Relaxed structures: Im-3m Ta(110) on P63mc InN(10-10)

8 cells of Ta(110) on 3 of InN(10-10), with [1-1-1] along [0001]; the film is strained by +4.1% and −4.9% in the plane and +0.3% along its normal. The learned potential PET-MAD placed the film on the substrate, for up to three pairs of terminations. DFT then relaxed up to 6 Å on each side of the interface, with the rest of the substrate held and the rest of the film rigid, and the same atoms of each slab alone.

The interface (In48N48Ta40), relaxed in r2SCAN+rVV10:
136
Lattice="0 5.723 0 -10.6212 0 0 0 0 48" pbc="T T F"
N -8.852 3.538 7.016
N -5.312 3.538 7.016
N -1.771 3.538 7.016
In -8.853 5.551 7.305
In -5.313 5.551 7.305
In -1.772 5.551 7.305
In -7.081 2.881 7.947
In -3.54 2.881 7.947
In 0 2.881 7.947
N -7.083 0.724 8.031
N -3.542 0.724 8.031
N -0.002 0.724 8.031
N -7.081 3.559 10.065
N -3.541 3.559 10.065
N -0.001 3.559 10.065
In -7.082 5.714 10.133
In -3.542 5.714 10.133
In -0.001 5.714 10.133
N -8.852 0.715 11.092
N -5.312 0.715 11.092
N -1.772 0.715 11.092
In -8.851 2.888 11.082
In -5.311 2.888 11.082
In -1.771 2.888 11.082
In -8.851 0.011 13.137
In -5.311 0.011 13.137
In -1.77 0.011 13.137
N -8.851 3.566 13.137
N -5.311 3.566 13.137
N -1.77 3.566 13.137
N -7.081 0.705 14.159
N -3.54 0.705 14.159
N 0 0.705 14.159
In -7.081 2.872 14.159
In -3.54 2.872 14.159
In 0 2.872 14.159
In -7.081 0.011 16.203
In -3.54 0.011 16.203
In 0 0.011 16.203
N -7.081 3.566 16.203
N -3.54 3.566 16.203
N 0 3.566 16.203
N -8.851 0.705 17.226
N -5.311 0.705 17.226
N -1.77 0.705 17.226
In -8.851 2.872 17.226
In -5.311 2.872 17.226
In -1.77 2.872 17.226
In -8.851 0.011 19.27
In -5.311 0.011 19.27
In -1.77 0.011 19.27
N -8.851 3.566 19.27
N -5.311 3.566 19.27
N -1.77 3.566 19.27
N -7.081 0.705 20.292
N -3.54 0.705 20.292
N 0 0.705 20.292
In -7.081 2.872 20.292
In -3.54 2.872 20.292
In 0 2.872 20.292
In -7.081 0.011 22.336
In -3.54 0.011 22.336
In 0 0.011 22.336
N -7.081 3.566 22.336
N -3.54 3.566 22.336
N 0 3.566 22.336
N -8.851 0.705 23.358
N -5.311 0.705 23.358
N -1.77 0.705 23.358
In -8.851 2.872 23.358
In -5.311 2.872 23.358
In -1.77 2.872 23.358
In -8.89 0.022 25.415
In -5.33 0.026 25.427
In -1.778 0.037 25.431
N -8.878 3.581 25.378
N -5.348 3.591 25.367
N -1.789 3.594 25.373
In -3.574 2.893 26.34
In -7.105 2.879 26.351
In -0.028 2.885 26.379
N -7.11 0.71 26.473
N -3.573 0.732 26.462
N -0.007 0.709 26.498
N -3.569 3.674 28.32
N -7.18 3.632 28.361
N -0.045 3.61 28.401
In -7.322 0.097 28.542
In -3.262 0.096 28.569
In -0.041 0.057 28.665
In -8.894 2.692 29.326
In -1.835 2.694 29.278
In -5.344 3.278 29.429
N -4.672 0.617 30.321
N -2.214 5.108 30.721
Ta -6.429 0.366 31.437
Ta -9.226 0.818 31.602
Ta -1.374 0.915 31.749
N -8.006 4.847 31.736
Ta -4.034 2.053 31.758
Ta -3.992 4.941 31.781
Ta -6.75 3.16 31.916
Ta -9.561 3.566 31.983
Ta -1.548 3.736 31.954
Ta -8.04 4.798 34.045
Ta -5.42 1.12 34.066
Ta -8.063 1.901 34.076
Ta -0.12 5.306 34.07
Ta -2.777 0.266 34.193
Ta -0.144 2.399 34.176
Ta -2.823 3.116 34.241
Ta -5.412 3.978 34.157
Ta -6.774 0.024 36.478
Ta -9.429 0.739 36.478
Ta -1.463 1.455 36.478
Ta -4.118 2.17 36.478
Ta -6.774 2.885 36.478
Ta -9.429 3.601 36.478
Ta -1.463 4.316 36.478
Ta -4.118 5.032 36.478
Ta -2.79 0.383 38.84
Ta -5.446 1.098 38.84
Ta -8.101 1.814 38.84
Ta -0.135 2.529 38.84
Ta -2.79 3.244 38.84
Ta -5.446 3.96 38.84
Ta -8.101 4.675 38.84
Ta -0.135 5.391 38.84
Ta -6.771 0.022 41.044
Ta -9.427 0.738 41.044
Ta -1.461 1.453 41.044
Ta -4.116 2.168 41.044
Ta -6.771 2.884 41.044
Ta -9.427 3.599 41.044
Ta -1.461 4.314 41.044
Ta -4.116 5.03 41.044

The strained slab of Im-3m Ta(110) alone (Ta40), relaxed in r2SCAN+rVV10:
40
Lattice="0 5.723 0 -10.6212 0 0 0 0 22.4" pbc="T T F"
Ta -9.538 0.701 6.614
Ta -1.572 1.416 6.614
Ta -4.227 2.132 6.614
Ta -6.883 2.847 6.614
Ta -9.538 3.562 6.614
Ta -1.572 4.277 6.614
Ta -4.227 4.994 6.614
Ta -6.882 5.709 6.614
Ta -5.555 1.059 8.85
Ta -8.21 1.774 8.849
Ta -0.245 2.489 8.85
Ta -5.555 3.921 8.849
Ta -8.21 4.636 8.849
Ta -0.245 5.351 8.85
Ta -2.9 0.343 8.85
Ta -2.9 3.205 8.85
Ta -9.539 0.701 11.201
Ta -1.573 1.417 11.201
Ta -4.228 2.132 11.201
Ta -6.883 2.848 11.201
Ta -9.539 3.563 11.201
Ta -1.573 4.278 11.201
Ta -4.228 4.994 11.201
Ta -6.883 5.709 11.201
Ta -2.9 0.345 13.563
Ta -5.555 1.06 13.563
Ta -8.21 1.776 13.563
Ta -0.244 2.491 13.563
Ta -2.9 3.207 13.563
Ta -5.555 3.922 13.563
Ta -8.21 4.637 13.563
Ta -0.244 5.353 13.563
Ta -9.536 0.7 15.767
Ta -1.57 1.415 15.767
Ta -4.226 2.131 15.767
Ta -6.881 2.846 15.767
Ta -9.536 3.561 15.767
Ta -1.57 4.277 15.767
Ta -4.226 4.992 15.767
Ta -6.881 5.707 15.767
